Relaxed structures: P4/mmm TiAl(110) on P63/mmc Ru2B3(10-12)

5 cells of TiAl(110) on 2 of Ru2B3(10-12), with [1-1-1] along [1-210]; the film is strained by +2.6% and −3.6% in the plane and +0.6% along its normal. The learned potential PET-MAD placed the film on the substrate, for up to three pairs of terminations. DFT then relaxed up to 6 Å on each side of the interface, with the rest of the substrate held and the rest of the film rigid, and the same atoms of each slab alone.

The interface (30 Al, 60 B, 40 Ru and 30 Ti atoms), relaxed in r2SCAN+rVV10:
160
Lattice="-5.814 0 0 -2.907 -13.7178 0 0 0 35.84" pbc="T T F"
B -7.266 -10.653 6.708
B -4.359 -10.653 6.708
Ru -5.813 -9.181 6.958
Ru -2.906 -9.181 6.958
B -5.814 -4.422 7.135
B -2.906 -4.422 7.135
B -4.361 -3.615 7.278
B -1.454 -3.615 7.278
Ru -7.267 -12.739 7.481
Ru -4.36 -12.739 7.481
B -5.812 -11.218 7.497
B -2.905 -11.218 7.497
B -5.808 -7.228 7.777
B -2.901 -7.228 7.777
Ru -4.358 -5.674 8.132
Ru -1.451 -5.674 8.132
Ru -4.358 -1.765 8.396
Ru -1.451 -1.765 8.396
B -5.812 -0.194 8.502
B -2.905 -0.194 8.502
B -5.814 -9.87 8.899
B -2.907 -9.87 8.899
Ru -7.266 -8.248 9.178
Ru -4.359 -8.248 9.178
B -4.359 -3.745 9.161
B -1.452 -3.745 9.161
Ru -5.814 -11.901 9.692
Ru -2.907 -11.901 9.692
B -5.813 -2.709 9.666
B -2.906 -2.709 9.666
B -7.267 -10.29 9.946
B -4.36 -10.29 9.946
B -4.359 -6.335 10.18
B -1.452 -6.335 10.18
Ru -5.814 -4.737 10.479
Ru -2.906 -4.737 10.479
Ru -5.814 -0.799 10.717
Ru -2.907 -0.799 10.717
B -7.268 -12.911 10.967
B -4.361 -12.911 10.967
B -7.268 -8.956 11.225
B -4.361 -8.956 11.225
Ru -5.814 -7.352 11.493
Ru -2.907 -7.352 11.493
B -5.814 -2.823 11.503
B -2.907 -2.823 11.503
Ru -7.268 -10.985 12.016
Ru -4.361 -10.985 12.016
B -4.361 -1.791 11.997
B -1.454 -1.791 11.997
B -5.814 -9.38 12.285
B -2.907 -9.38 12.285
B -5.814 -5.432 12.531
B -2.907 -5.432 12.531
Ru -4.359 -3.82 12.79
Ru -1.455 -3.823 12.784
Ru -7.265 -13.603 13.043
Ru -4.362 -13.6 13.047
B -5.815 -11.994 13.317
B -2.904 -11.989 13.314
B -5.815 -8.043 13.566
B -2.906 -8.041 13.567
Ru -4.363 -6.451 13.813
Ru -1.451 -6.452 13.81
B -4.36 -1.91 13.838
B -1.455 -1.909 13.831
B -5.813 -0.89 14.335
B -2.907 -0.894 14.333
Ru -5.816 -10.057 14.377
Ru -2.908 -10.052 14.373
B -7.275 -8.429 14.675
B -4.352 -8.431 14.672
B -4.361 -4.497 14.826
B -1.454 -4.504 14.816
Ru -5.826 -2.909 15.098
Ru -2.899 -2.913 15.103
Ru -2.901 -12.716 15.344
Ru -5.819 -12.711 15.374
B -7.323 -11.061 15.676
B -4.306 -11.049 15.652
B -7.268 -7.084 15.994
B -4.346 -7.081 15.971
Ru -5.812 -5.489 16.104
Ru -2.897 -5.503 16.082
B -5.818 -0.992 16.204
B -2.91 -1.016 16.181
B -5.812 -10.745 16.67
Ru -7.231 -9.104 16.744
B -4.384 -0.042 16.745
B -1.433 -0.042 16.747
Ru -4.376 -9.068 16.758
B -5.812 -7.391 17.075
B -2.896 -7.381 17.156
B -5.876 -3.699 17.159
B -2.865 -3.79 17.26
Ru -4.354 -2.109 17.382
Ru -1.477 -2.103 17.443
Ru -4.314 -11.866 17.62
Ru -7.292 -11.881 17.688
B -2.892 -10.166 17.806
Al -4.392 -5.197 18.323
Ti -1.593 -5.732 18.482
Ti -5.8 -0.203 18.916
Al -2.889 -0.071 18.934
Ti -2.959 -8.358 19.205
Al -5.874 -8.049 19.167
Ti -5.786 -10.786 19.332
Al -5.825 -3.043 19.357
Ti -2.953 -2.987 19.389
Al -2.947 -11.107 19.656
Ti -7.217 -12.579 21.198
Al -4.399 -12.517 21.217
Ti -4.396 -4.393 21.216
Al -4.439 -1.557 21.218
Ti -1.489 -1.494 21.194
Al -4.401 -7.015 21.292
Ti -1.52 -7.016 21.282
Al -1.477 -4.332 21.252
Al -7.316 -9.726 21.368
Ti -4.432 -9.645 21.396
Al -2.94 -11.158 23.233
Al -2.941 -5.647 23.25
Al -5.852 -2.915 23.204
Ti -2.955 -2.905 23.221
Ti -5.84 -0.184 23.243
Al -2.94 -0.177 23.23
Ti -5.857 -11.156 23.265
Al -5.875 -8.377 23.289
Ti -2.943 -8.394 23.319
Ti -5.849 -5.64 23.276
Ti -7.307 -12.514 25.24
Al -4.399 -12.512 25.243
Al -7.306 -9.769 25.243
Ti -4.4 -9.77 25.24
Al -4.399 -7.025 25.243
Ti -1.493 -7.027 25.24
Ti -4.4 -4.283 25.24
Al -1.492 -4.282 25.243
Al -4.399 -1.538 25.243
Ti -1.493 -1.54 25.24
Ti -5.853 -11.14 27.217
Ti -2.946 -8.396 27.217
Ti -5.853 -5.653 27.217
Ti -2.946 -2.909 27.217
Ti -0.039 -0.166 27.217
Al -2.947 -11.139 27.259
Al -5.854 -8.395 27.259
Al -2.947 -5.652 27.259
Al -5.854 -2.908 27.259
Al -2.946 -0.165 27.259
Ti -7.312 -12.513 29.201
Al -4.403 -12.512 29.197
Al -7.31 -9.769 29.197
Ti -4.405 -9.77 29.201
Al -4.403 -7.025 29.197
Ti -1.498 -7.026 29.201
Ti -4.405 -4.283 29.201
Al -1.496 -4.282 29.197
Al -4.403 -1.538 29.197
Ti -1.498 -1.539 29.201

The strained slab of P4/mmm TiAl(110) alone (30 Al and 30 Ti atoms), relaxed in r2SCAN+rVV10:
60
Lattice="-5.814 0 0 -2.907 -13.7178 0 0 0 23.04" pbc="T T F"
Ti -5.858 -11.13 6.574
Al -2.951 -11.13 6.553
Al -5.859 -8.386 6.553
Ti -2.953 -8.387 6.574
Ti -5.859 -5.643 6.575
Al -2.951 -5.642 6.553
Al -5.857 -2.899 6.553
Ti -2.95 -2.899 6.574
Al -2.95 -0.155 6.553
Ti -0.044 -0.156 6.574
Al -4.403 -12.501 8.492
Al -7.311 -9.758 8.492
Al -4.404 -7.014 8.493
Al -1.496 -4.27 8.493
Al -4.403 -1.527 8.493
Ti -7.31 -12.501 8.554
Ti -4.404 -9.757 8.554
Ti -1.497 -7.014 8.555
Ti -4.403 -4.27 8.555
Ti -1.496 -1.526 8.555
Ti -5.856 -11.129 10.535
Al -2.949 -11.129 10.52
Al -5.856 -8.385 10.52
Ti -2.949 -8.385 10.535
Ti -5.856 -5.642 10.535
Al -2.949 -5.641 10.52
Al -5.856 -2.898 10.52
Ti -2.949 -2.898 10.535
Al -2.949 -0.154 10.52
Ti -0.042 -0.155 10.535
Ti -7.309 -12.501 12.501
Al -4.401 -12.5 12.504
Al -7.308 -9.756 12.504
Ti -4.402 -9.757 12.501
Al -4.401 -7.013 12.504
Ti -1.495 -7.014 12.501
Ti -4.402 -4.27 12.501
Al -1.494 -4.269 12.504
Al -4.401 -1.525 12.504
Ti -1.495 -1.527 12.501
Ti -5.855 -11.127 14.478
Al -2.949 -11.126 14.52
Al -5.855 -8.382 14.52
Ti -2.948 -8.384 14.478
Ti -5.855 -5.64 14.478
Al -2.949 -5.639 14.52
Al -5.856 -2.895 14.52
Ti -2.948 -2.897 14.478
Al -2.949 -0.152 14.52
Ti -0.041 -0.153 14.478
Ti -7.314 -12.501 16.462
Al -4.405 -12.5 16.458
Al -7.312 -9.756 16.458
Ti -4.407 -9.757 16.462
Al -4.405 -7.013 16.458
Ti -1.5 -7.014 16.462
Ti -4.407 -4.27 16.462
Al -1.498 -4.269 16.458
Al -4.405 -1.525 16.458
Ti -1.5 -1.526 16.462

The interface (30 Al, 60 B, 40 Ru and 30 Ti atoms), relaxed in r2SCAN+rVV10:
160
Lattice="-5.814 0 0 -2.907 -13.7178 0 0 0 35.84" pbc="T T F"
B -7.267 -7.941 6.722
B -4.36 -7.941 6.722
Ru -5.813 -6.54 6.865
Ru -2.906 -6.54 6.865
Ru -5.815 -2.491 7.107
Ru -2.908 -2.491 7.107
B -4.368 -0.899 7.211
B -1.461 -0.899 7.211
B -7.266 -10.815 7.554
B -4.359 -10.815 7.554
Ru -5.812 -9.266 7.74
Ru -2.905 -9.266 7.74
B -5.814 -4.588 7.72
B -2.908 -4.588 7.72
B -4.361 -3.619 8.206
B -1.454 -3.619 8.206
Ru -7.264 -12.858 8.281
Ru -4.357 -12.858 8.281
B -5.811 -11.303 8.416
B -2.905 -11.303 8.416
B -5.812 -7.267 8.753
B -2.905 -7.267 8.753
Ru -4.361 -5.62 9.085
Ru -1.454 -5.62 9.085
Ru -4.362 -1.707 9.337
Ru -1.455 -1.707 9.337
B -5.814 -0.068 9.575
B -2.907 -0.068 9.575
B -5.814 -9.89 9.784
B -2.908 -9.89 9.784
Ru -7.267 -8.277 10.083
Ru -4.36 -8.277 10.083
B -4.361 -3.736 10.087
B -1.454 -3.736 10.087
Ru -5.813 -11.891 10.629
Ru -2.906 -11.891 10.629
B -5.815 -2.715 10.591
B -2.908 -2.715 10.591
B -7.267 -10.298 10.866
B -4.36 -10.298 10.866
B -4.359 -6.362 11.121
B -1.452 -6.362 11.121
Ru -5.814 -4.74 11.394
Ru -2.907 -4.74 11.394
Ru -5.815 -0.802 11.64
Ru -2.908 -0.802 11.64
B -7.268 -12.906 11.901
B -4.361 -12.906 11.901
B -7.268 -8.958 12.148
B -4.361 -8.958 12.148
Ru -5.814 -7.353 12.417
Ru -2.907 -7.353 12.417
B -5.814 -2.829 12.436
B -2.907 -2.829 12.436
Ru -7.268 -10.989 12.918
Ru -4.355 -10.995 12.916
B -4.364 -1.803 12.957
B -1.452 -1.81 12.954
B -5.81 -9.382 13.185
B -2.906 -9.38 13.194
B -5.816 -5.417 13.477
B -2.905 -5.416 13.473
Ru -4.362 -3.813 13.762
Ru -1.456 -3.819 13.764
Ru -7.276 -13.619 13.971
Ru -4.364 -13.633 13.963
B -5.812 -12.006 14.155
B -2.908 -12.003 14.195
B -5.808 -8.032 14.457
B -2.899 -8.033 14.457
Ru -4.354 -6.432 14.747
Ru -1.456 -6.435 14.75
B -4.374 -1.904 14.848
B -1.46 -1.934 14.851
Ru -5.801 -10.083 15.193
Ru -2.893 -10.075 15.218
B -5.828 -0.886 15.344
B -2.912 -0.916 15.33
B -7.259 -8.482 15.466
B -4.351 -8.47 15.475
B -4.369 -4.48 15.892
B -1.459 -4.456 15.925
Ru -5.796 -12.67 16.181
Ru -5.827 -2.873 16.19
Ru -2.925 -2.881 16.188
Ru -2.909 -12.625 16.252
B -4.384 -11.097 16.564
B -7.2 -11.196 16.665
B -7.261 -7.22 16.791
B -4.337 -7.184 16.814
Ru -5.83 -5.611 17.102
Ru -2.904 -5.587 17.125
B -2.915 -0.867 17.227
B -5.871 -0.846 17.191
B -7.259 -13.556 17.538
B -4.369 -13.502 17.543
Ru -7.224 -9.3 17.467
Ru -4.328 -9.222 17.46
B -5.799 -7.71 17.796
B -2.881 -7.701 17.82
Ti -1.507 -3.683 18.488
Ti -5.192 -11.834 18.767
Al -4.516 -4.17 18.822
Ti -4.534 -1.546 18.811
Al -8.164 -11.929 18.91
Al -1.474 -6.547 19.146
Al -1.721 -1.005 19.182
Ti -4.377 -6.816 19.289
Al -5.547 -9.205 19.54
Ti -2.559 -9.185 19.561
Al -6.045 -5.173 21.043
Ti -6.17 -2.49 21.037
Ti -6.443 -13.47 21.058
Ti -3.119 -5.251 21.145
Al -3.26 -2.521 21.064
Al -3.51 -13.477 21.176
Al -6.659 -10.76 21.247
Ti -3.781 -10.829 21.242
Ti -6.585 -7.844 21.498
Al -3.683 -7.978 21.571
Al -4.805 -3.837 23.11
Al -2 -1.143 23.111
Al -7.95 -12.148 23.179
Ti -5.061 -12.129 23.218
Ti -1.896 -3.874 23.161
Ti -4.896 -1.143 23.171
Al -5.085 -9.37 23.282
Ti -2.159 -9.418 23.297
Ti -5.018 -6.537 23.324
Al -2.125 -6.598 23.364
Ti -6.44 -13.477 25.221
Al -3.532 -13.476 25.224
Al -6.439 -10.732 25.224
Ti -3.533 -10.734 25.221
Ti -6.44 -7.99 25.221
Al -3.532 -7.989 25.224
Al -6.439 -5.245 25.224
Ti -3.533 -5.247 25.221
Al -3.532 -2.502 25.224
Ti -0.626 -2.503 25.221
Al -7.894 -12.102 27.24
Ti -4.987 -12.104 27.198
Al -4.987 -9.359 27.24
Ti -2.079 -9.36 27.198
Ti -4.987 -6.616 27.198
Al -2.079 -6.615 27.24
Al -4.987 -3.872 27.24
Ti -2.079 -3.873 27.198
Ti -4.987 -1.129 27.198
Al -2.079 -1.128 27.24
Ti -6.445 -13.477 29.182
Al -3.536 -13.476 29.178
Al -6.443 -10.733 29.178
Ti -3.538 -10.733 29.182
Ti -6.445 -7.99 29.182
Al -3.536 -7.989 29.178
Al -6.443 -5.245 29.178
Ti -3.538 -5.246 29.182
Al -3.536 -2.502 29.178
Ti -0.631 -2.503 29.182

The interface (30 Al, 60 B, 40 Ru and 30 Ti atoms), relaxed in r2SCAN+rVV10:
160
Lattice="-5.814 0 0 -2.907 -13.7178 0 0 0 35.84" pbc="T T F"
Ru -5.815 -2.514 6.676
Ru -2.908 -2.514 6.676
B -4.363 -0.897 6.772
B -1.456 -0.897 6.772
B -7.265 -10.701 7.125
B -4.358 -10.701 7.125
Ru -5.812 -9.243 7.4
Ru -2.905 -9.243 7.4
B -5.814 -4.549 7.416
B -2.907 -4.549 7.416
B -4.36 -3.642 7.733
B -1.453 -3.642 7.733
Ru -7.264 -12.859 7.823
Ru -4.357 -12.859 7.823
B -5.812 -11.305 7.897
B -2.905 -11.305 7.897
B -5.809 -7.253 8.207
B -2.901 -7.253 8.207
Ru -4.36 -5.657 8.547
Ru -1.453 -5.657 8.547
Ru -4.362 -1.715 8.891
Ru -1.455 -1.715 8.891
B -5.814 -0.071 9.117
B -2.907 -0.071 9.117
B -5.814 -9.892 9.337
B -2.907 -9.892 9.337
Ru -7.266 -8.253 9.62
Ru -4.359 -8.253 9.62
B -4.361 -3.755 9.63
B -1.454 -3.755 9.63
B -5.815 -2.728 10.132
B -2.908 -2.728 10.132
Ru -5.813 -11.892 10.165
Ru -2.906 -11.892 10.165
B -7.267 -10.292 10.398
B -4.36 -10.292 10.398
B -4.36 -6.347 10.635
B -1.453 -6.347 10.635
Ru -5.814 -4.746 10.931
Ru -2.907 -4.746 10.931
Ru -5.814 -0.804 11.181
Ru -2.907 -0.804 11.181
B -7.267 -12.893 11.439
B -4.36 -12.893 11.439
B -7.268 -8.958 11.681
B -4.361 -8.958 11.681
Ru -5.814 -7.353 11.95
Ru -2.907 -7.353 11.95
B -5.814 -2.829 11.969
B -2.907 -2.829 11.969
Ru -7.268 -10.985 12.48
Ru -4.361 -10.985 12.48
B -4.361 -1.791 12.461
B -1.454 -1.791 12.461
B -5.815 -9.387 12.767
B -2.906 -9.386 12.759
B -5.813 -5.438 12.985
B -2.903 -5.443 12.987
Ru -4.359 -3.823 13.242
Ru -1.457 -3.82 13.25
Ru -7.266 -13.588 13.508
Ru -4.37 -13.59 13.511
B -5.816 -11.979 13.815
B -2.909 -11.986 13.777
B -5.815 -8.059 14.023
B -2.904 -8.055 14.023
Ru -4.359 -6.462 14.248
Ru -1.445 -6.462 14.253
B -4.354 -1.888 14.287
B -1.468 -1.889 14.298
Ru -2.913 -10.071 14.833
B -5.815 -0.869 14.783
B -2.918 -0.847 14.839
Ru -5.821 -10.064 14.853
B -7.269 -8.471 15.109
B -4.36 -8.461 15.095
B -4.354 -4.527 15.279
B -1.435 -4.515 15.286
Ru -5.805 -2.908 15.526
Ru -2.926 -2.903 15.552
Ru -2.921 -12.663 15.847
Ru -5.826 -12.632 15.909
B -7.32 -11.089 16.293
B -4.335 -11.086 16.283
B -7.267 -7.132 16.38
B -4.349 -7.124 16.392
Ru -5.801 -5.535 16.529
Ru -2.886 -5.526 16.506
B -5.816 -0.956 16.607
B -2.949 -0.9 16.686
B -4.324 -13.599 17.209
Ru -7.292 -9.138 17.184
Ru -4.354 -9.14 17.15
B -7.363 -13.548 17.292
B -5.816 -7.493 17.44
B -2.891 -7.481 17.432
B -5.852 -3.74 17.539
B -2.923 -3.73 17.568
Ru -1.448 -2.056 17.748
Ru -4.424 -2.069 17.848
Al -5.809 -11.168 18.225
Ti -2.936 -11.45 18.384
Ti -2.91 -0.106 19.026
Al -6.217 -5.854 19.111
Ti -3.379 -5.717 19.054
Al -5.876 -0.347 19.202
Ti -5.881 -8.57 19.339
Al -3.038 -8.539 19.303
Al -2.911 -3.039 19.637
Ti -5.912 -3.16 19.666
Al -7.396 -12.599 21.102
Ti -4.434 -12.51 21.081
Ti -7.361 -9.967 21.207
Al -1.66 -7.203 21.217
Al -4.431 -9.851 21.292
Ti -4.546 -7.094 21.303
Ti -4.446 -1.557 21.3
Al -1.551 -1.561 21.322
Ti -1.606 -4.519 21.428
Al -4.436 -4.407 21.438
Ti -2.994 -11.259 23.233
Al -5.898 -11.226 23.21
Al -3.033 -8.53 23.227
Al -0.119 -0.234 23.226
Ti -5.956 -8.502 23.261
Al -5.925 -5.768 23.323
Ti -3.025 -5.788 23.328
Ti -5.926 -2.986 23.289
Al -3.014 -2.985 23.29
Ti -3.018 -0.209 23.251
Al -7.378 -12.606 25.254
Ti -4.472 -12.607 25.251
Ti -7.379 -9.863 25.251
Al -4.471 -9.862 25.254
Ti -4.472 -7.12 25.251
Al -1.564 -7.119 25.254
Al -4.471 -4.375 25.254
Ti -1.565 -4.376 25.251
Ti -4.472 -1.633 25.251
Al -1.564 -1.631 25.254
Ti -3.018 -11.233 27.228
Ti -5.925 -8.49 27.228
Ti -3.018 -5.746 27.228
Ti -5.925 -3.002 27.228
Ti -3.018 -0.259 27.228
Al -5.925 -11.232 27.27
Al -3.018 -8.489 27.27
Al -5.925 -5.745 27.27
Al -3.018 -3.001 27.27
Al -0.111 -0.258 27.27
Al -7.382 -12.606 29.208
Ti -4.477 -12.607 29.212
Ti -7.384 -9.863 29.212
Al -4.474 -9.862 29.208
Ti -4.477 -7.12 29.212
Al -1.567 -7.119 29.208
Al -4.474 -4.375 29.208
Ti -1.57 -4.376 29.212
Ti -4.477 -1.632 29.212
Al -1.567 -1.631 29.208
